Relaxed point defects in Y2Si2O7 (P-1)

Each is one defect in a periodic cell, named by the atoms that it adds and removes. Nearby atoms may have rearranged, and its site needn't be the most stable one. Unless it was free, the lattice is the bulk crystal's, which may come from another functional.

Sr in place of one Y atom (O56Si16SrY15, charge +1), loosely relaxed in r2SCAN:
88
Lattice="-6.3989 -6.6304 -0.0028 -6.8168 6.6374 0.0143 0.2058 0.9297 -11.9933" pbc="T T T"
O -11.644 1.355 -11.948
O -6.613 5.274 -11.059
O -6.37 -1.408 -10.982
O -8.425 2.777 -10.87
O -8.255 -3.804 -10.766
Si -0.84 -0.13 -10.71
Y -10.888 -0.301 -10.629
Y -4.259 -0.267 -10.643
Si -7.39 -0.168 -10.601
Y -6.123 3.031 -10.578
Y -5.899 -3.628 -10.513
O -3.94 -2.527 -10.543
O -4.163 4.103 -10.474
O -2.136 -0.573 -9.868
Si -9.704 3.042 -9.924
O -6.282 -5.797 -9.804
O -8.702 -0.544 -9.763
O -6.35 0.832 -9.83
Si -3.13 3.059 -9.801
O -10.627 1.749 -9.556
O -3.968 1.724 -9.402
O -9.161 3.565 -8.367
O -8.989 -3.014 -8.288
O -11.135 -0.768 -8.279
O -6.037 3.45 -8.256
O -5.781 -3.187 -8.161
O -4.47 -0.808 -8.133
Y -2.211 -0.759 -7.687
Y -12.322 1.239 -7.679
Y -5.657 1.236 -7.66
Y -8.895 -0.695 -7.576
O -7.877 1.304 -7.557
O -1.368 1.311 -7.553
Si -5.615 4.761 -7.43
Si -5.406 -1.88 -7.296
Si -8.961 2.416 -7.192
Si -2.4 2.449 -7.127
O -10.285 1.556 -6.875
O -6.861 5.671 -6.873
O -6.674 -0.961 -6.818
O -3.75 1.69 -6.678
O -4.613 4.348 -6.162
O -4.48 -2.31 -5.944
O -8.358 -3.35 -5.784
O -8.545 3.218 -5.811
O -2.505 -0.597 -5.477
O -6.154 -4.714 -5.257
O -9.12 -0.661 -5.327
O -6.23 2.056 -5.214
Si -10.496 -1.38 -4.879
Si -3.85 -1.225 -4.863
Si -7.324 -3.817 -4.56
O -11.571 -0.272 -4.565
O -4.937 -0.088 -4.635
Sr -10.573 1.888 -4.55
Si -7.478 2.868 -4.566
Y -0.515 -0.202 -4.508
Y -4.037 1.978 -4.495
Y -7.16 -0.247 -4.335
O -7.154 4.226 -3.756
O -6.921 -2.475 -3.737
O -1.819 1.709 -3.719
O -3.963 4.131 -3.659
O -8.222 1.747 -3.628
O -3.39 -1.845 -3.438
O -4.655 -3.742 -2.567
O -9.147 -0.609 -2.483
O -4.282 1.57 -2.337
O -6.828 6.6 -2.313
O -6.441 -0.018 -2.185
Si -9.92 -1.977 -2.096
Si -3.609 -2.521 -1.964
O -11.048 1.588 -2.012
O -8.864 -3.035 -1.471
Y -6.839 -2.135 -1.379
Si -5.503 1.067 -1.42
O -9.069 3.472 -1.439
Y -7.01 4.489 -1.419
Si -5.657 -5.679 -1.324
Y -8.632 1.205 -1.284
O -4.801 4.743 -1.135
Y -2.449 1.449 -0.962
O -6.598 2.227 -0.979
O -6.622 -4.444 -0.903
O -4.538 -1.752 -0.936
O -1.524 -0.523 -0.185
O -8.006 -0.564 -0.073
O -4.79 0.712 -0.002

Sr in place of one Y atom (O56Si16SrY15, charge +3), loosely relaxed in r2SCAN:
88
Lattice="-6.3989 -6.6304 -0.0028 -6.8168 6.6374 0.0143 0.2058 0.9297 -11.9933" pbc="T T T"
O -11.486 1.501 -11.969
O -1.369 0.279 -11.902
O -5.782 -1.162 -11.658
O -6.44 5.299 -10.963
O -8.109 -3.746 -10.87
Y -5.81 -3.613 -10.645
O -3.761 -2.676 -10.612
Y -10.834 -0.21 -10.635
O -3.977 4.257 -10.567
Si -7.821 0.741 -10.508
O -8.38 2.359 -10.531
Y -5.887 3.142 -10.456
Si -7.528 6.456 -10.484
Sr -3.832 -0.264 -10.449
O -6.358 0.955 -9.876
Si -2.973 3.17 -9.919
O -6.19 -5.696 -9.801
Si -9.734 2.929 -9.755
O -8.739 -0.279 -9.695
O -4.013 1.967 -9.569
O -1.734 -0.858 -9.508
O -10.67 1.683 -9.356
O -5.851 -3.128 -8.334
O -8.912 -3.028 -8.342
O -9.251 3.493 -8.256
O -11.199 -0.772 -8.239
O -6.151 3.485 -8.232
O -4.482 -0.738 -8.1
Y -5.716 1.235 -7.74
Y -12.376 1.281 -7.678
Y -8.933 -0.815 -7.581
O -1.439 1.228 -7.514
Si -5.472 -1.858 -7.423
Y -2.21 -0.937 -7.446
O -7.96 1.239 -7.415
Si -5.702 4.782 -7.385
Si -2.44 2.42 -7.165
Si -9.041 2.363 -7.085
O -6.723 -0.959 -6.859
O -3.833 1.745 -6.689
O -6.887 5.704 -6.73
O -10.388 1.608 -6.62
O -4.728 4.272 -6.158
O -4.574 -2.398 -6.128
O -8.301 -3.347 -5.872
O -8.494 3.318 -5.867
O -9.298 -0.724 -5.339
O -2.684 -0.675 -5.286
O -6.138 -4.763 -5.151
Si -10.623 -1.518 -4.861
Si -4.036 -1.482 -4.895
O -6.307 2.029 -4.94
Si -7.356 -3.807 -4.605
Si -7.671 2.774 -4.557
Y -7.297 -0.329 -4.454
O -5.066 -0.343 -4.489
O -11.69 -0.413 -4.414
Y -10.818 1.635 -4.444
Y -4.08 1.694 -4.437
Y -0.69 -0.196 -4.318
O -3.692 -2.678 -3.773
O -6.923 -2.493 -3.789
O -8.59 1.647 -3.813
O -1.854 1.736 -3.749
O -4.102 3.948 -3.688
O -7.746 4.121 -3.57
Si -2.492 -2.297 -2.725
O -2.437 -0.735 -2.553
O -9.097 -0.899 -2.531
O -6.722 0.098 -2.324
O -10.941 1.522 -2.274
O -4.36 1.532 -2.273
O -6.818 6.664 -2.156
Si -10.026 -2.19 -2.139
O -9.009 -3.27 -1.503
Y -7.223 -2.083 -1.539
Si -5.657 1.003 -1.528
Y -8.827 1.127 -1.467
O -9.009 3.415 -1.464
Si -12.225 1.095 -1.41
Y -2.161 1.16 -1.277
Y -6.979 4.565 -1.171
O -4.841 4.745 -1.152
O -6.474 -4.341 -1.046
O -6.561 2.138 -0.776
O -5.105 -1.557 -0.595
O -4.965 0.049 -0.319
O -8.202 -0.525 -0.08

Sr in place of one Y atom (O56Si16SrY15, atomic moments summing to 0.9 μB), loosely relaxed in r2SCAN:
88
Lattice="-6.3989 -6.6304 -0.0028 -6.8168 6.6374 0.0143 0.2058 0.9297 -11.9933" pbc="T T T"
O -1.318 0.371 -11.981
O -4.876 1.626 -11.979
O -11.519 1.514 -11.931
O -6.432 -1.348 -11.059
O -6.459 5.322 -11.044
O -8.417 2.869 -10.891
Y -10.749 -0.319 -10.785
Sr -4.038 -0.311 -10.801
O -1.888 2.764 -10.838
Y -6.036 -3.583 -10.636
Si -7.447 -0.149 -10.613
Y -6.078 3.037 -10.616
Si -7.524 6.481 -10.561
O -3.974 -2.738 -10.461
O -4.137 4.117 -10.486
Si -9.658 2.945 -9.859
Si -3.133 3.027 -9.855
O -6.166 -5.722 -9.769
O -6.569 0.939 -9.798
O -1.861 -0.756 -9.658
O -8.683 -0.68 -9.726
O -10.317 1.515 -9.469
O -4.048 1.771 -9.397
O -5.812 -3.245 -8.271
O -8.973 -3.094 -8.314
O -9.187 3.475 -8.308
O -11.159 -0.794 -8.211
O -4.497 -0.817 -8.167
O -6.105 3.439 -8.242
Y -5.69 1.191 -7.763
Y -2.269 -0.887 -7.578
Y -8.903 -0.832 -7.568
Y -12.364 1.19 -7.639
O -1.409 1.216 -7.485
Si -5.449 -1.921 -7.421
O -7.959 1.208 -7.415
Si -5.678 4.739 -7.4
Si -9.011 2.362 -7.1
Si -2.436 2.385 -7.129
O -6.713 -1.028 -6.905
O -6.9 5.665 -6.815
O -10.384 1.634 -6.638
O -3.806 1.674 -6.648
O -4.533 -2.394 -6.11
O -4.73 4.278 -6.115
O -8.301 -3.369 -5.848
O -8.49 3.283 -5.844
O -9.221 -0.732 -5.339
O -2.627 -0.714 -5.348
O -6.121 -4.732 -5.113
O -6.321 1.918 -5.023
Si -10.585 -1.453 -4.855
Si -3.982 -1.463 -4.877
Si -7.356 -3.808 -4.559
O -11.618 -0.29 -4.499
O -5.023 -0.311 -4.513
Si -7.57 2.839 -4.53
Y -10.753 1.788 -4.405
Y -4.127 1.776 -4.428
Y -7.284 -0.269 -4.306
Y -0.677 -0.273 -4.311
O -3.752 -2.603 -3.706
O -6.943 -2.487 -3.74
O -8.517 1.747 -3.739
O -1.874 1.728 -3.738
O -4.017 4.042 -3.664
O -7.192 4.17 -3.71
O -9.049 -0.741 -2.542
O -2.481 -0.719 -2.505
O -4.338 1.593 -2.285
O -6.597 0.107 -2.201
O -10.946 1.585 -2.232
O -6.778 6.713 -2.211
Si -9.903 -2.064 -2.118
Si -3.31 -2.074 -2.146
O -8.866 -3.136 -1.498
O -9.084 3.524 -1.468
Y -6.898 -2.06 -1.393
Si -12.224 1.108 -1.379
Si -5.618 1.158 -1.422
Y -8.787 1.253 -1.353
Y -7.08 4.591 -1.368
O -4.643 -1.899 -1.281
Y -2.228 1.243 -1.286
O -11.169 -1.837 -1.156
O -6.492 -4.347 -0.994
O -6.699 2.344 -1.039
O -8.286 -0.535 -0.012

Sr in place of one Y atom (O56Si16SrY15, charge +2, atomic moments summing to 0.9 μB), loosely relaxed in r2SCAN:
88
Lattice="-6.3989 -6.6304 -0.0028 -6.8168 6.6374 0.0143 0.2058 0.9297 -11.9933" pbc="T T T"
O -1.363 0.43 -11.967
O -11.461 1.583 -11.976
O -8.425 0.282 -11.785
O -4.934 1.656 -11.806
O -6.299 -1.199 -11.163
Sr -3.785 -0.424 -11.145
O -6.433 5.411 -11.081
O -8.115 -3.65 -10.902
Y -10.736 -0.204 -10.87
O -8.334 2.873 -10.883
Y -5.868 -3.537 -10.697
Si -7.445 -0.207 -10.608
Y -6.105 3.183 -10.625
Si -7.506 6.55 -10.57
O -3.874 -2.715 -10.451
O -4.103 4.158 -10.536
Si -9.045 -2.764 -9.988
Si -9.606 2.899 -9.873
O -6.143 -5.637 -9.824
O -8.427 -1.199 -9.659
O -6.818 1.024 -9.716
O -1.796 -0.725 -9.633
O -10.225 1.467 -9.49
O -4.763 0.215 -8.939
O -2.716 3.407 -8.388
O -5.886 -3.214 -8.313
O -11.082 -0.781 -8.267
O -9.14 3.425 -8.328
O -6.027 3.447 -8.243
O -4.349 -0.92 -8.143
Y -12.404 1.196 -7.686
Y -2.077 -1.045 -7.546
O -1.46 1.153 -7.487
Si -5.51 -1.952 -7.416
Y -8.928 -0.998 -7.386
Y -5.991 1.341 -7.431
Si -5.577 4.771 -7.43
O -8.165 1.091 -7.325
Si -2.498 2.315 -7.169
Si -9.136 2.331 -7.1
O -6.683 -0.95 -6.973
O -6.798 5.669 -6.823
O -3.896 1.703 -6.655
O -10.54 1.73 -6.629
O -4.534 -2.351 -6.175
O -4.582 4.354 -6.169
O -8.285 -3.325 -5.98
O -8.511 3.287 -5.897
O -2.649 -0.667 -5.399
O -9.229 -0.659 -5.235
O -6.145 -4.72 -5.141
O -6.343 1.942 -5.099
Si -3.987 -1.438 -4.919
Si -10.59 -1.438 -4.802
Si -7.38 -3.775 -4.638
Si -7.598 2.863 -4.56
O -11.654 -0.31 -4.461
O -5.053 -0.32 -4.498
Y -4.131 1.739 -4.369
Y -10.773 1.76 -4.409
Y -0.702 -0.248 -4.313
Y -7.313 -0.226 -4.172
O -3.703 -2.613 -3.801
O -6.981 -2.459 -3.806
O -1.915 1.777 -3.81
O -7.18 4.183 -3.754
O -8.504 1.771 -3.737
O -4.006 4.031 -3.652
O -2.406 -0.733 -2.576
O -9.005 -0.753 -2.487
O -10.896 1.584 -2.258
Si -3.283 -2.073 -2.249
O -4.329 1.511 -2.209
O -6.801 6.77 -2.209
Si -9.897 -2.067 -2.098
O -6.654 0.133 -2.042
O -8.871 -3.154 -1.494
Y -6.878 -2.097 -1.45
O -4.655 -1.845 -1.469
O -9.104 3.542 -1.465
Si -12.189 1.143 -1.426
Y -7.098 4.606 -1.406
Si -5.607 1.159 -1.297
Y -8.792 1.27 -1.278
Y -2.141 1.266 -1.345
O -11.191 -1.805 -1.19
O -6.426 -4.293 -1.039
O -6.668 2.388 -0.983

Sr in place of one Y atom (O112Si32SrY31, charge -1), loosely relaxed in r2SCAN:
176
Lattice="-0.4179 13.2677 0.0171 -0.4147 5.7042 12.0019 13.0067 6.6269 -0.0029" pbc="T T T"
O 1.123 7.091 0.133
O 7.937 7.177 0.057
O 1.073 13.815 0.063
O 7.707 13.812 0.065
O 6.444 4.336 0.979
O 6.237 10.97 0.99
O 12.836 10.961 0.991
O 12.628 17.597 0.989
O 10.937 8.481 1.127
O 4.133 15.146 1.142
O 10.723 15.116 1.138
O 4.335 8.494 1.153
Y 1.95 5.367 1.327
Y 8.568 5.366 1.303
Y 1.745 12.005 1.316
Y 8.366 12.002 1.312
Y 0.238 2.049 1.392
Si 5.374 5.53 1.383
Y -0.005 8.681 1.418
Y 6.623 8.694 1.388
Si 5.171 12.165 1.402
Si 11.764 12.151 1.404
Y 6.418 15.324 1.403
Si 11.564 18.794 1.393
O 2.212 3.122 1.513
O 1.986 9.73 1.518
O 8.604 9.741 1.499
O 8.398 16.371 1.534
Si 3.059 8.683 2.117
Si 9.662 8.675 2.09
Si 2.86 15.323 2.113
Si 9.459 15.302 2.115
O 4.1 5.046 2.232
O 6.333 6.546 2.22
O 3.887 11.684 2.239
O 10.485 11.656 2.243
O 6.137 13.176 2.237
O 10.281 18.301 2.227
O 12.517 19.805 2.242
O 12.697 13.155 2.283
O 8.844 7.335 2.535
O 2.036 13.979 2.496
O 2.249 7.332 2.55
O 8.647 13.96 2.554
O 0.322 2.465 3.748
O 6.719 9.099 3.747
O 3.568 9.221 3.677
O 10.162 9.203 3.65
O 1.428 11.497 3.744
O 6.524 15.735 3.75
O 3.383 15.842 3.678
O 9.99 15.821 3.672
O 1.662 4.871 3.782
O 0.104 9.077 3.756
O 8.057 11.505 3.776
O 7.845 18.148 3.767
Y 0.456 6.881 4.333
Y 7.052 6.89 4.295
Y 6.87 13.528 4.323
Y 3.912 4.844 4.401
Y 10.312 11.446 4.41
Y 3.66 11.547 4.417
Y 0.21 13.523 4.358
Y 10.097 18.088 4.403
O 4.785 6.919 4.51
O 4.628 13.568 4.508
O 10.919 20.168 4.48
Si 0.731 3.774 4.589
Si 0.516 10.406 4.567
Si 7.109 10.421 4.578
O 11.191 13.525 4.551
Si 6.921 17.054 4.578
Si 10.315 8.063 4.839
Si 3.751 8.086 4.864
Si 3.546 14.69 4.863
Si 10.161 14.698 4.877
O 5.868 11.344 5.098
O 12.493 11.322 5.114
O 5.675 17.97 5.108
O 12.273 17.951 5.077
O 2.203 13.896 5.226
O 2.397 7.352 5.367
O 8.957 7.352 5.357
O 8.797 13.987 5.373
O 1.469 9.952 5.851
O 8.034 9.975 5.888
O 1.244 16.596 5.908
O 7.857 16.615 5.878
O 4.307 8.97 6.135
O 10.835 8.977 6.107
O 10.701 15.603 6.14
O 4.052 15.541 6.181
O 9.962 11.59 6.64
O 9.764 18.227 6.634
O 3.349 11.587 6.657
O 3.161 18.221 6.652
O -0.475 14.164 6.759
O 6.305 14.267 6.834
O -0.135 7.616 6.902
O 6.467 7.59 6.899
Si 1.979 10.861 7.135
Si 8.599 10.876 7.144
Si 8.405 17.513 7.144
Si 1.788 17.523 7.161
O 1.167 5.436 7.429
Si 5.236 8.523 7.433
Si 5.069 15.151 7.445
Si 11.631 15.155 7.444
Si 11.396 21.766 7.385
O 0.881 11.935 7.481
O 7.569 12.045 7.486
O 7.37 18.676 7.493
Y 2.052 7.496 7.597
Y 8.453 14.115 7.598
Sr 1.861 14.151 7.616
Y 8.236 20.755 7.614
Y 5.29 12.046 7.717
Y 11.904 12.034 7.689
Y 5.09 18.69 7.717
Y 11.694 18.691 7.704
O 4.303 7.437 8.245
O 10.705 14.05 8.24
O 5.466 16.498 8.239
O 11.844 23.076 8.218
O 2.197 9.734 8.337
O 5.657 9.833 8.264
O 8.779 9.751 8.345
O 4.275 14.05 8.349
O 8.585 16.383 8.343
O 12.022 16.464 8.285
O 10.471 20.71 8.252
O 1.944 16.485 8.412
O 3.579 11.585 9.46
O 10.139 11.607 9.455
O 9.921 18.247 9.47
O 3.355 18.281 9.504
O -0.348 5.763 9.76
O 1.878 7.267 9.766
O 6.086 12.378 9.793
O 8.292 13.907 9.77
O 5.855 19.043 9.784
O 12.418 19.067 9.787
O 8.076 20.551 9.788
Si 2.716 10.272 9.891
Si 9.322 10.268 9.9
Si 2.512 16.948 9.935
Si 9.109 16.904 9.905
O 1.736 13.863 9.978
O 3.764 9.2 10.497
O 10.17 15.838 10.493
O 3.581 15.874 10.498
O 9.973 22.473 10.498
Si 0.597 6.787 10.607
Y 5.746 10.259 10.615
Si 7.022 13.414 10.622
Y 5.551 16.901 10.621
Y 12.15 16.904 10.625
Si 6.802 20.059 10.63
Y 11.96 23.506 10.622
Si 0.388 13.406 10.677
Y 3.839 13.594 10.673
Y 10.418 13.579 10.691
Y 3.599 20.223 10.721
Y 10.221 20.209 10.693
O 1.446 10.483 10.858
O 8.061 10.454 10.883
O 1.256 17.134 10.931
O 7.843 17.096 10.879
O -0.67 14.629 11.05
O 5.964 14.617 11.03
O 12.537 14.611 11.006
O 5.729 21.249 11.039
O 11.085 11.773 11.937
O 4.47 11.779 11.952
O 4.282 18.429 11.97
O 10.835 18.394 11.973
